Relaxed surfaces of HfTi4N6 (C2/m)

Miller indices refer to the conventional cell with roughly a = 5.2 Å, b = 9.0 Å, c = 5.2 Å, beta = 109.5°. A slab's termination, or an adsorbate's site, needn't be the most stable one. Unless it was free, the lattice is the bulk crystal's, which may come from another functional.

A (10-1) slab (5 Hf, 30 N and 20 Ti atoms), relaxed in r2SCAN:
55
Lattice="5.9627 0 0 0 9.0882 0 0 0 23.6058" pbc="T T F"
N 1.494 0 7.371
Hf 3.022 4.544 7.445
N 4.507 0 7.541
N 4.403 2.861 7.536
N 4.403 6.227 7.536
N 1.566 2.867 7.577
N 1.566 6.222 7.577
Ti 2.936 1.461 7.724
Ti 0.032 1.564 7.674
Ti 0.032 7.524 7.674
Ti 2.936 7.627 7.724
N 2.999 4.544 9.478
N 5.958 1.608 9.622
N 5.958 7.48 9.622
Hf 4.503 0 9.7
N 3.029 1.591 9.673
Ti 1.501 3.052 9.689
Ti 4.502 3.114 9.694
N 0.032 4.544 9.663
Ti 1.501 6.036 9.689
Ti 4.502 5.974 9.694
N 3.029 7.498 9.673
N 1.524 0 11.794
N 4.508 0 11.812
Ti 0.035 1.453 11.803
Ti 3.016 1.548 11.803
N 1.506 2.947 11.808
N 4.527 2.947 11.797
Hf 0.035 4.544 11.803
N 1.506 6.141 11.808
N 4.527 6.141 11.797
Ti 3.016 7.54 11.803
Ti 0.035 7.635 11.803
Hf 1.529 0 13.906
N 3.003 1.591 13.932
Ti 1.531 3.114 13.911
Ti 4.531 3.052 13.917
N 0.037 4.544 13.943
Ti 1.531 5.974 13.911
Ti 4.531 6.036 13.917
N 3.003 7.498 13.932
N 0.074 1.608 13.984
N 0.074 7.48 13.984
N 3.033 4.544 14.128
Ti 3.096 1.461 15.882
Ti 0.037 1.564 15.931
Ti 0.037 7.524 15.931
Ti 3.096 7.627 15.882
N 4.466 2.867 16.029
N 4.466 6.222 16.029
N 1.525 0 16.065
N 1.629 2.861 16.07
N 1.629 6.227 16.07
N 4.538 0 16.235
Hf 3.01 4.544 16.161

A (131) slab (5 Hf, 30 N and 20 Ti atoms), relaxed in r2SCAN:
55
Lattice="6.714 0 0 2.6857 8.1337 0 0 0 23.6972" pbc="T T F"
N 3.576 1.09 7.374
N 4.763 5.174 7.59
N 7.63 6.506 7.639
N 3.676 7.839 7.585
Hf 5.617 0.354 7.657
Ti 1.752 1.742 7.74
N 6.267 2.351 7.679
Ti 4.356 3.07 7.731
N 2.409 3.673 7.664
Ti 2.812 5.614 7.666
Ti 5.588 7.049 7.718
N 2.888 5.756 9.583
N 5.733 0.309 9.716
N 1.58 1.73 9.661
Ti 6.314 2.459 9.679
N 4.342 3.054 9.671
Ti 7.641 6.391 9.747
N 5.652 7.094 9.652
Ti 2.261 3.726 9.792
N 7.027 4.397 9.832
Hf 4.966 5.072 9.797
Ti 3.682 7.812 9.767
Ti 5.674 0.354 11.766
Hf 1.66 1.694 11.849
N 6.316 2.36 11.757
N 7.634 6.482 11.782
Ti 5.632 7.138 11.778
N 3.652 7.798 11.83
N 3.719 1.028 11.94
Ti 4.361 3.034 11.931
N 2.355 3.723 11.867
Ti 7.089 4.384 11.919
N 5.087 5.04 11.915
Ti 2.324 3.71 13.93
Hf 7.754 6.45 13.9
N 5.694 7.125 13.865
Ti 3.745 7.796 13.905
N 5.693 0.334 14.026
Ti 3.721 0.929 14.018
N 1.741 1.659 14.036
N 4.302 3.079 13.981
N 7.069 4.428 14.045
Ti 5.08 5.131 13.95
N 3.118 5.766 14.114
Ti 5.679 0.318 15.966
N 3.768 1.037 16.018
Ti 1.569 1.647 15.957
Hf 4.418 3.035 16.04
Ti 7.132 4.473 15.979
Ti 3.195 5.908 16.032
N 3.598 7.849 16.033
N 2.331 3.683 16.113
N 5.091 5.016 16.058
N 7.958 6.348 16.107
N 6.459 2.298 16.323
